Relaxed structures from a DFT study of these cases:
- a 2-atom Al cluster on bare NiSi(010), in the setting Pnma, whose b is the shortest axis
- a single Al adatom on bare NiSi(010), in the setting Pnma, whose b is the shortest axis
- a 3-atom Al cluster on bare NiSi(010), in the setting Pnma, whose b is the shortest axis

They can include metastable forms and reference structures, such as a clean host or a free molecule. Learned potentials proposed many of the starting structures, and made any amorphous part.

A slab (AlNi40Si40), relaxed in r2SCAN+rVV10 with the first 32 atoms held:
81
Lattice="10.1792 0 0 0 11.0949 0 0 0 25.1" pbc="T T F"
Si 4.181 0.468 2
Si 9.271 0.468 2
Si 1.636 2.305 2
Si 6.726 2.305 2
Ni 5.048 3.819 2
Ni 10.138 3.819 2
Ni 2.504 4.502 2
Ni 7.593 4.502 2
Si 4.181 6.016 2
Si 9.271 6.016 2
Si 1.636 7.853 2
Si 6.726 7.853 2
Ni 5.048 9.367 2
Ni 10.138 9.367 2
Ni 2.504 10.049 2
Ni 7.593 10.049 2
Ni 2.586 1.046 3.674
Ni 7.676 1.046 3.674
Ni 0.041 1.728 3.674
Ni 5.131 1.728 3.674
Si 3.453 3.242 3.674
Si 8.543 3.242 3.674
Si 0.908 5.079 3.674
Si 5.998 5.079 3.674
Ni 2.586 6.593 3.674
Ni 7.676 6.593 3.674
Ni 0.041 7.276 3.674
Ni 5.131 7.276 3.674
Si 3.453 8.79 3.674
Si 8.543 8.79 3.674
Si 0.908 10.627 3.674
Si 5.998 10.627 3.674
Si 4.178 0.303 5.191
Si 9.27 0.303 5.204
Si 1.635 2.462 5.205
Si 6.725 2.468 5.2
Ni 2.463 9.962 5.333
Ni 5.014 3.921 5.365
Ni 10.111 3.923 5.37
Ni 2.485 4.591 5.368
Ni 7.57 4.599 5.393
Si 4.16 6.112 5.41
Si 9.251 6.126 5.436
Si 6.709 7.746 5.435
Si 1.627 7.756 5.429
Ni 5.028 9.275 5.366
Ni 10.119 9.272 5.387
Ni 7.56 9.944 5.356
Ni 2.591 1.061 6.643
Ni 7.668 1.053 6.639
Ni 5.131 1.7 6.622
Ni 0.046 1.696 6.651
Si 3.434 3.161 6.918
Si 8.52 3.153 6.913
Si 0.917 10.675 6.944
Si 5.965 10.682 6.927
Si 3.439 8.906 7.144
Si 0.988 5.018 7.183
Si 5.956 5.037 7.188
Ni 2.586 6.648 7.223
Ni 5.084 7.25 7.193
Si 8.57 8.857 7.171
Ni 7.607 6.659 7.304
Ni 0.008 7.224 7.259
Ni 5.009 3.335 8.537
Ni 10.115 3.407 8.495
Ni 7.562 10.465 8.525
Si 4.296 0.847 8.578
Si 9.367 0.822 8.594
Si 1.682 1.843 8.618
Si 6.847 1.933 8.588
Ni 2.427 4.064 8.633
Ni 7.507 4.175 8.562
Si 9.232 5.571 8.609
Ni 10.079 9.696 8.612
Ni 2.476 10.503 8.59
Si 6.694 8.299 8.726
Ni 4.98 9.696 8.667
Si 4.157 5.486 8.821
Si 1.579 8.223 8.773
Al 3.878 7.77 9.567

A slab (AlNi40Si40), relaxed in RPBE with the first 32 atoms held:
81
Lattice="10.1792 0 0 0 11.0949 0 0 0 25.1" pbc="T T F"
Si 4.181 0.468 2
Si 9.271 0.468 2
Si 1.636 2.305 2
Si 6.726 2.305 2
Ni 5.048 3.819 2
Ni 10.138 3.819 2
Ni 2.504 4.502 2
Ni 7.593 4.502 2
Si 4.181 6.016 2
Si 9.271 6.016 2
Si 1.636 7.853 2
Si 6.726 7.853 2
Ni 5.048 9.367 2
Ni 10.138 9.367 2
Ni 2.504 10.049 2
Ni 7.593 10.049 2
Ni 2.586 1.046 3.674
Ni 7.676 1.046 3.674
Ni 0.041 1.728 3.674
Ni 5.131 1.728 3.674
Si 3.453 3.242 3.674
Si 8.543 3.242 3.674
Si 0.908 5.079 3.674
Si 5.998 5.079 3.674
Ni 2.586 6.593 3.674
Ni 7.676 6.593 3.674
Ni 0.041 7.276 3.674
Ni 5.131 7.276 3.674
Si 3.453 8.79 3.674
Si 8.543 8.79 3.674
Si 0.908 10.627 3.674
Si 5.998 10.627 3.674
Si 4.186 0.343 5.287
Si 9.281 0.352 5.303
Si 1.641 2.416 5.302
Si 6.742 2.428 5.296
Ni 5.019 3.923 5.429
Ni 10.105 3.918 5.418
Ni 2.477 4.596 5.437
Ni 7.564 4.608 5.45
Ni 5.022 9.265 5.437
Ni 7.562 9.949 5.414
Ni 2.464 9.955 5.408
Si 4.17 6.149 5.495
Si 9.261 6.16 5.522
Si 1.634 7.714 5.517
Si 6.722 7.708 5.525
Ni 10.112 9.265 5.456
Ni 2.608 1.06 6.834
Ni 7.692 1.063 6.832
Ni 0.063 1.701 6.849
Ni 5.152 1.701 6.801
Si 3.45 3.21 7.059
Si 8.531 3.219 7.066
Si 0.92 10.632 7.091
Si 5.986 10.639 7.065
Si 0.951 4.952 7.305
Si 5.974 4.976 7.324
Ni 5.098 7.241 7.348
Si 3.446 8.931 7.29
Si 8.555 8.905 7.298
Ni 2.584 6.62 7.365
Ni 0.007 7.22 7.411
Ni 7.623 6.648 7.452
Si 4.333 0.862 8.821
Ni 5.003 3.296 8.803
Ni 10.093 3.369 8.785
Ni 2.42 4.072 8.837
Ni 7.507 4.169 8.818
Ni 10.069 9.69 8.834
Ni 2.472 10.504 8.837
Ni 7.554 10.493 8.79
Si 9.4 0.848 8.859
Si 1.723 1.829 8.88
Si 6.893 1.908 8.857
Si 9.26 5.594 8.86
Si 1.585 8.185 8.95
Ni 5 9.705 8.884
Si 4.186 5.492 8.998
Si 6.734 8.267 8.956
Al 3.894 7.777 9.809

A slab (Al2Ni40Si40), relaxed in r2SCAN+rVV10 with the first 32 atoms held:
82
Lattice="10.1792 0 0 0 11.0949 0 0 0 25.1" pbc="T T F"
Si 4.181 0.468 2
Si 9.271 0.468 2
Si 1.636 2.305 2
Si 6.726 2.305 2
Ni 5.048 3.819 2
Ni 10.138 3.819 2
Ni 2.504 4.502 2
Ni 7.593 4.502 2
Si 4.181 6.016 2
Si 9.271 6.016 2
Si 1.636 7.853 2
Si 6.726 7.853 2
Ni 5.048 9.367 2
Ni 10.138 9.367 2
Ni 2.504 10.049 2
Ni 7.593 10.049 2
Ni 2.586 1.046 3.674
Ni 7.676 1.046 3.674
Ni 0.041 1.728 3.674
Ni 5.131 1.728 3.674
Si 3.453 3.242 3.674
Si 8.543 3.242 3.674
Si 0.908 5.079 3.674
Si 5.998 5.079 3.674
Ni 2.586 6.593 3.674
Ni 7.676 6.593 3.674
Ni 0.041 7.276 3.674
Ni 5.131 7.276 3.674
Si 3.453 8.79 3.674
Si 8.543 8.79 3.674
Si 0.908 10.627 3.674
Si 5.998 10.627 3.674
Si 4.177 0.308 5.19
Si 9.268 0.288 5.197
Si 1.63 2.476 5.193
Si 6.728 2.478 5.181
Ni 5.008 3.921 5.347
Ni 7.586 4.596 5.349
Ni 2.461 9.955 5.334
Ni 10.109 3.936 5.37
Ni 2.483 4.603 5.384
Si 4.17 6.121 5.427
Si 1.618 7.748 5.437
Si 6.703 7.753 5.425
Ni 5.027 9.277 5.378
Ni 10.106 9.255 5.413
Ni 7.554 9.936 5.382
Si 9.265 6.139 5.452
Ni 2.586 1.071 6.621
Ni 7.67 1.065 6.613
Ni 0.035 1.701 6.625
Ni 5.135 1.73 6.606
Si 3.438 3.168 6.927
Si 8.51 3.177 6.913
Si 0.909 10.689 6.929
Si 5.955 10.716 6.924
Si 6.012 4.971 7.136
Si 3.487 8.928 7.147
Si 0.962 5.015 7.191
Ni 7.645 6.612 7.198
Ni 2.578 6.666 7.248
Ni 5.122 7.22 7.227
Si 8.483 8.809 7.22
Ni 10.17 7.203 7.359
Ni 10.106 3.381 8.506
Ni 7.553 10.513 8.53
Si 9.382 0.827 8.575
Si 4.257 0.921 8.567
Si 1.687 1.863 8.593
Si 6.863 1.922 8.574
Ni 5.039 3.35 8.561
Ni 2.428 4.081 8.634
Ni 10.059 9.682 8.575
Ni 2.468 10.521 8.562
Ni 7.539 4.153 8.67
Si 9.265 5.542 8.743
Ni 4.968 9.813 8.695
Si 4.128 5.529 8.766
Si 1.606 8.265 8.769
Si 6.671 8.421 9.008
Al 6.522 6.084 9.552
Al 3.968 7.871 9.591

A slab (Al2Ni40Si40), relaxed in RPBE with the first 32 atoms held:
82
Lattice="10.1792 0 0 0 11.0949 0 0 0 25.1" pbc="T T F"
Si 4.181 0.468 2
Si 9.271 0.468 2
Si 1.636 2.305 2
Si 6.726 2.305 2
Ni 5.048 3.819 2
Ni 10.138 3.819 2
Ni 2.504 4.502 2
Ni 7.593 4.502 2
Si 4.181 6.016 2
Si 9.271 6.016 2
Si 1.636 7.853 2
Si 6.726 7.853 2
Ni 5.048 9.367 2
Ni 10.138 9.367 2
Ni 2.504 10.049 2
Ni 7.593 10.049 2
Ni 2.586 1.046 3.674
Ni 7.676 1.046 3.674
Ni 0.041 1.728 3.674
Ni 5.131 1.728 3.674
Si 3.453 3.242 3.674
Si 8.543 3.242 3.674
Si 0.908 5.079 3.674
Si 5.998 5.079 3.674
Ni 2.586 6.593 3.674
Ni 7.676 6.593 3.674
Ni 0.041 7.276 3.674
Ni 5.131 7.276 3.674
Si 3.453 8.79 3.674
Si 8.543 8.79 3.674
Si 0.908 10.627 3.674
Si 5.998 10.627 3.674
Si 4.184 0.348 5.286
Si 9.283 0.325 5.29
Si 1.641 2.433 5.289
Si 6.738 2.442 5.275
Ni 5.011 3.933 5.419
Ni 10.107 3.934 5.424
Ni 7.578 4.609 5.423
Ni 2.461 9.947 5.409
Ni 7.555 9.932 5.441
Ni 2.476 4.614 5.454
Si 4.18 6.163 5.513
Si 9.274 6.178 5.544
Si 1.632 7.708 5.52
Si 6.716 7.712 5.51
Ni 10.101 9.24 5.477
Ni 5.018 9.265 5.45
Ni 2.603 1.069 6.814
Ni 7.691 1.066 6.787
Ni 0.057 1.695 6.811
Ni 5.152 1.733 6.788
Si 3.445 3.215 7.066
Si 8.529 3.22 7.053
Si 0.915 10.636 7.078
Si 5.971 10.672 7.061
Si 6.026 4.931 7.291
Si 0.938 4.963 7.316
Si 8.494 8.87 7.349
Si 3.483 8.965 7.301
Ni 7.65 6.629 7.365
Ni 2.575 6.655 7.389
Ni 5.128 7.228 7.38
Ni 10.174 7.205 7.511
Si 4.282 0.949 8.815
Si 9.421 0.855 8.834
Si 6.89 1.888 8.818
Ni 5.035 3.338 8.814
Ni 10.096 3.346 8.776
Ni 2.419 4.088 8.847
Ni 10.057 9.69 8.818
Ni 2.462 10.533 8.82
Ni 7.551 10.551 8.79
Si 1.723 1.849 8.854
Ni 7.557 4.127 8.897
Si 4.135 5.553 8.937
Ni 4.985 9.83 8.914
Si 9.293 5.564 8.974
Si 1.613 8.234 8.96
Si 6.708 8.399 9.172
Al 6.538 6.062 9.815
Al 3.977 7.889 9.859

A slab (Al3Ni40Si40), relaxed in r2SCAN+rVV10 with the first 32 atoms held:
83
Lattice="10.1792 0 0 0 11.0949 0 0 0 25.1" pbc="T T F"
Si 4.181 0.468 2
Si 9.271 0.468 2
Si 1.636 2.305 2
Si 6.726 2.305 2
Ni 5.048 3.819 2
Ni 10.138 3.819 2
Ni 2.504 4.502 2
Ni 7.593 4.502 2
Si 4.181 6.016 2
Si 9.271 6.016 2
Si 1.636 7.853 2
Si 6.726 7.853 2
Ni 5.048 9.367 2
Ni 10.138 9.367 2
Ni 2.504 10.049 2
Ni 7.593 10.049 2
Ni 2.586 1.046 3.674
Ni 7.676 1.046 3.674
Ni 0.041 1.728 3.674
Ni 5.131 1.728 3.674
Si 3.453 3.242 3.674
Si 8.543 3.242 3.674
Si 0.908 5.079 3.674
Si 5.998 5.079 3.674
Ni 2.586 6.593 3.674
Ni 7.676 6.593 3.674
Ni 0.041 7.276 3.674
Ni 5.131 7.276 3.674
Si 3.453 8.79 3.674
Si 8.543 8.79 3.674
Si 0.908 10.627 3.674
Si 5.998 10.627 3.674
Si 4.178 0.297 5.187
Si 9.267 0.294 5.183
Si 1.627 2.485 5.191
Si 6.729 2.461 5.191
Ni 2.466 9.943 5.348
Ni 5.012 3.92 5.353
Ni 10.1 3.944 5.392
Ni 2.473 4.608 5.402
Ni 7.58 4.591 5.362
Si 4.16 6.119 5.427
Si 9.248 6.133 5.441
Si 1.629 7.737 5.444
Si 6.714 7.743 5.442
Ni 5.03 9.268 5.386
Ni 10.128 9.269 5.371
Ni 7.553 9.942 5.357
Ni 7.676 1.037 6.628
Ni 2.579 1.066 6.608
Ni 0.029 1.708 6.612
Ni 5.138 1.707 6.61
Si 3.44 3.154 6.913
Si 8.492 3.157 6.923
Si 0.89 10.691 6.922
Si 5.971 10.692 6.941
Si 8.555 8.884 7.147
Si 6.049 4.966 7.15
Si 0.867 5.067 7.221
Ni 0.031 7.247 7.24
Ni 5.112 7.206 7.235
Si 3.474 8.907 7.157
Ni 2.565 6.674 7.313
Ni 7.666 6.669 7.263
Ni 5.025 3.333 8.54
Ni 10.094 3.365 8.515
Si 9.4 0.834 8.564
Si 4.259 0.886 8.559
Si 1.699 1.879 8.578
Si 6.829 1.869 8.586
Ni 2.396 4.111 8.579
Ni 2.465 10.529 8.551
Ni 7.59 10.482 8.57
Ni 7.513 4.071 8.701
Si 4.139 5.485 8.743
Ni 10.105 9.711 8.672
Ni 4.973 9.764 8.698
Si 1.66 8.32 8.882
Si 6.663 8.345 8.904
Si 9.232 5.467 8.985
Al 4.019 7.787 9.633
Al 9.111 7.799 9.592
Al 6.576 5.99 9.654

A slab (Al3Ni40Si40), relaxed in r2SCAN+rVV10 with the first 32 atoms held:
83
Lattice="10.1792 0 0 0 11.0949 0 0 0 25.1" pbc="T T F"
Si 4.181 0.468 2
Si 9.271 0.468 2
Si 1.636 2.305 2
Si 6.726 2.305 2
Ni 5.048 3.819 2
Ni 10.138 3.819 2
Ni 2.504 4.502 2
Ni 7.593 4.502 2
Si 4.181 6.016 2
Si 9.271 6.016 2
Si 1.636 7.853 2
Si 6.726 7.853 2
Ni 5.048 9.367 2
Ni 10.138 9.367 2
Ni 2.504 10.049 2
Ni 7.593 10.049 2
Ni 2.586 1.046 3.674
Ni 7.676 1.046 3.674
Ni 0.041 1.728 3.674
Ni 5.131 1.728 3.674
Si 3.453 3.242 3.674
Si 8.543 3.242 3.674
Si 0.908 5.079 3.674
Si 5.998 5.079 3.674
Ni 2.586 6.593 3.674
Ni 7.676 6.593 3.674
Ni 0.041 7.276 3.674
Ni 5.131 7.276 3.674
Si 3.453 8.79 3.674
Si 8.543 8.79 3.674
Si 0.908 10.627 3.674
Si 5.998 10.627 3.674
Si 4.181 0.313 5.188
Si 9.266 0.303 5.198
Si 1.631 2.466 5.199
Si 6.735 2.474 5.196
Ni 5.011 3.913 5.347
Ni 10.104 3.919 5.36
Ni 2.487 4.596 5.378
Ni 7.583 4.589 5.378
Si 4.169 6.121 5.448
Si 9.248 6.11 5.437
Si 6.694 7.742 5.426
Si 1.628 7.755 5.426
Ni 5.035 9.28 5.352
Ni 10.116 9.276 5.382
Ni 7.556 9.944 5.375
Ni 2.47 9.955 5.351
Ni 2.593 1.055 6.635
Ni 7.675 1.075 6.635
Ni 0.034 1.711 6.631
Ni 5.131 1.724 6.617
Si 3.422 3.173 6.926
Si 0.891 10.708 6.925
Si 5.956 10.709 6.911
Si 8.531 3.211 6.986
Si 6.008 4.953 7.142
Si 3.5 8.868 7.119
Si 0.967 4.963 7.183
Ni 2.586 6.649 7.238
Ni 7.621 6.637 7.222
Ni 0.018 7.244 7.191
Si 8.507 8.8 7.175
Ni 5.115 7.175 7.305
Ni 5.017 3.346 8.548
Ni 2.491 10.438 8.526
Ni 7.555 10.467 8.503
Si 4.282 0.853 8.572
Si 9.333 0.886 8.594
Si 1.765 1.899 8.591
Si 6.843 1.94 8.572
Ni 10.139 3.313 8.58
Ni 10.011 9.739 8.573
Ni 2.486 4.117 8.704
Ni 7.501 4.174 8.72
Si 1.502 8.287 8.694
Ni 4.988 9.739 8.671
Al 9.343 5.645 8.909
Si 6.703 8.343 8.913
Si 4.217 5.537 8.977
Si 6.613 6.093 9.491
Al 3.869 7.949 9.646
Al 1.755 6.091 9.812

A slab (Al3Ni40Si40), relaxed in RPBE with the first 32 atoms held:
83
Lattice="10.1792 0 0 0 11.0949 0 0 0 25.1" pbc="T T F"
Si 4.181 0.468 2
Si 9.271 0.468 2
Si 1.636 2.305 2
Si 6.726 2.305 2
Ni 5.048 3.819 2
Ni 10.138 3.819 2
Ni 2.504 4.502 2
Ni 7.593 4.502 2
Si 4.181 6.016 2
Si 9.271 6.016 2
Si 1.636 7.853 2
Si 6.726 7.853 2
Ni 5.048 9.367 2
Ni 10.138 9.367 2
Ni 2.504 10.049 2
Ni 7.593 10.049 2
Ni 2.586 1.046 3.674
Ni 7.676 1.046 3.674
Ni 0.041 1.728 3.674
Ni 5.131 1.728 3.674
Si 3.453 3.242 3.674
Si 8.543 3.242 3.674
Si 0.908 5.079 3.674
Si 5.998 5.079 3.674
Ni 2.586 6.593 3.674
Ni 7.676 6.593 3.674
Ni 0.041 7.276 3.674
Ni 5.131 7.276 3.674
Si 3.453 8.79 3.674
Si 8.543 8.79 3.674
Si 0.908 10.627 3.674
Si 5.998 10.627 3.674
Si 4.189 0.335 5.28
Si 9.277 0.329 5.274
Si 6.739 2.424 5.285
Si 1.641 2.451 5.281
Ni 5.014 3.929 5.424
Ni 7.57 4.603 5.434
Ni 10.121 9.254 5.442
Ni 2.468 9.936 5.421
Ni 7.554 9.931 5.427
Ni 10.097 3.948 5.45
Ni 2.468 4.626 5.464
Si 4.175 6.161 5.511
Si 9.258 6.174 5.525
Si 1.639 7.695 5.53
Si 6.726 7.698 5.532
Ni 5.022 9.252 5.457
Ni 7.695 1.034 6.805
Ni 2.598 1.071 6.79
Ni 0.051 1.707 6.782
Ni 5.153 1.71 6.789
Si 3.447 3.206 7.055
Si 8.507 3.199 7.063
Si 5.98 10.649 7.078
Si 0.901 10.65 7.063
Si 6.053 4.917 7.306
Si 3.478 8.944 7.307
Si 8.563 8.93 7.299
Si 0.871 5.001 7.351
Ni 2.567 6.662 7.45
Ni 7.675 6.663 7.422
Ni 0.034 7.236 7.4
Ni 5.12 7.204 7.389
Si 4.284 0.917 8.806
Si 9.422 0.875 8.802
Si 1.739 1.849 8.838
Si 6.848 1.825 8.835
Ni 5.015 3.308 8.803
Ni 10.088 3.317 8.782
Ni 2.394 4.095 8.815
Ni 2.467 10.544 8.801
Ni 7.589 10.506 8.827
Ni 7.527 4.043 8.928
Si 4.143 5.505 8.93
Ni 10.115 9.74 8.901
Ni 4.988 9.787 8.925
Si 1.664 8.287 9.058
Si 6.676 8.317 9.083
Si 9.259 5.48 9.157
Al 6.579 5.962 9.934
Al 4.028 7.803 9.9
Al 9.123 7.814 9.855
